Relaxed surfaces of MnB (Cmcm)

Miller indices refer to the conventional cell with roughly a = 3.0 Å, b = 7.6 Å, c = 2.9 Å. A slab's termination, or an adsorbate's site, needn't be the most stable one. Unless it was free, the lattice is the bulk crystal's, which may come from another functional.

A (111) slab (12 B and 12 Mn atoms, net moment 20.2 μB), relaxed in PBEsol:
24
Lattice="4.0375 0 0 1.0505 3.9997 0 0 0 24.97" pbc="T T F"
B 4.017 0.562 7.196
Mn 0.992 2.469 7.341
B 3.029 1.915 7.709
Mn 1.973 0.068 7.791
B 3.984 2.719 9.128
Mn 3.987 0.597 9.304
Mn 1.996 2.184 9.693
B 1.973 0.055 9.862
B 2.944 0.875 11.135
Mn 3.99 2.741 11.272
Mn 0.935 0.334 11.705
B 1.973 2.209 11.843
B 2.95 3.03 13.127
Mn 2.938 0.905 13.265
Mn 0.934 2.498 13.698
B 0.929 0.364 13.835
B 1.9 1.184 15.108
Mn 2.928 3.055 15.277
Mn 3.924 0.643 15.666
B 0.939 2.52 15.842
Mn 1.9 1.171 17.179
B 1.895 3.324 17.261
Mn 3.932 2.77 17.629
B 3.893 0.678 17.774

A (010) slab (6 B and 6 Mn atoms, net moment 9.6 μB), relaxed in PBEsol:
12
Lattice="2.9357 0 0 0 2.9125 0 0 0 23.955" pbc="T T F"
Mn 0.734 0 7.201
B 2.202 1.456 7.661
B 0.734 1.456 8.731
Mn 2.202 0 9.274
Mn 0.734 1.456 10.912
B 2.202 0 11.458
B 0.734 0 12.497
Mn 2.202 1.456 13.043
Mn 0.734 0 14.681
B 2.202 1.456 15.224
B 0.734 1.456 16.294
Mn 2.202 0 16.754

A (101) slab (20 B and 20 Mn atoms, net moment 33 μB), relaxed in PBEsol:
40
Lattice="4.1353 0 0 0 7.5315 0 0 0 23.5842" pbc="T T F"
B 0.518 0.56 7.183
B 2.586 3.206 7.183
Mn 2.617 1.104 7.255
Mn 0.549 2.661 7.255
B 3.643 4.328 8.022
B 1.575 6.97 8.022
Mn 1.591 4.815 8.222
Mn 3.658 6.482 8.222
B 2.583 0.507 9.219
Mn 0.524 1.077 9.24
Mn 2.592 2.689 9.24
B 0.515 3.259 9.219
B 1.57 4.289 10.244
Mn 3.642 4.835 10.215
Mn 1.574 6.462 10.215
B 3.638 7.008 10.244
B 0.535 0.525 11.289
Mn 2.602 1.073 11.281
Mn 0.535 2.693 11.281
B 2.603 3.241 11.289
B 3.65 4.29 12.295
Mn 1.582 4.839 12.303
Mn 3.65 6.459 12.303
B 1.582 7.007 12.295
B 2.614 0.523 13.34
B 0.547 3.243 13.34
Mn 0.543 1.07 13.369
Mn 2.611 2.696 13.369
Mn 3.66 4.843 14.344
Mn 1.593 6.454 14.344
B 1.602 4.272 14.365
B 3.67 7.025 14.365
Mn 2.594 1.05 15.363
Mn 0.526 2.716 15.363
B 0.542 0.562 15.563
B 2.61 3.204 15.563
Mn 1.568 4.87 16.329
Mn 3.636 6.427 16.329
B 3.666 4.326 16.401
B 1.599 6.972 16.401

A (130) slab (12 B and 12 Mn atoms, net moment 14.8 μB), relaxed in PBEsol:
24
Lattice="2.9357 0 0 0 5.7677 0 0 0 24.5778" pbc="T T F"
B 0.734 3.79 7.221
Mn 0.734 1.707 7.617
B 2.202 3.099 7.666
Mn 2.202 5.208 7.744
B 0.734 0.105 9.083
Mn 0.734 3.729 9.324
Mn 2.202 1.563 9.548
B 2.202 5.168 9.851
B 0.734 2.29 10.957
Mn 0.734 0.15 11.203
Mn 2.202 3.744 11.469
B 2.202 1.608 11.734
B 0.734 4.505 12.844
Mn 0.734 2.369 13.109
Mn 2.202 0.195 13.375
B 2.202 3.823 13.621
B 0.734 0.945 14.726
Mn 0.734 4.55 15.03
Mn 2.202 2.384 15.254
B 2.202 0.241 15.495
Mn 0.734 0.905 16.834
B 0.734 3.014 16.911
Mn 2.202 4.406 16.96
B 2.202 2.323 17.356
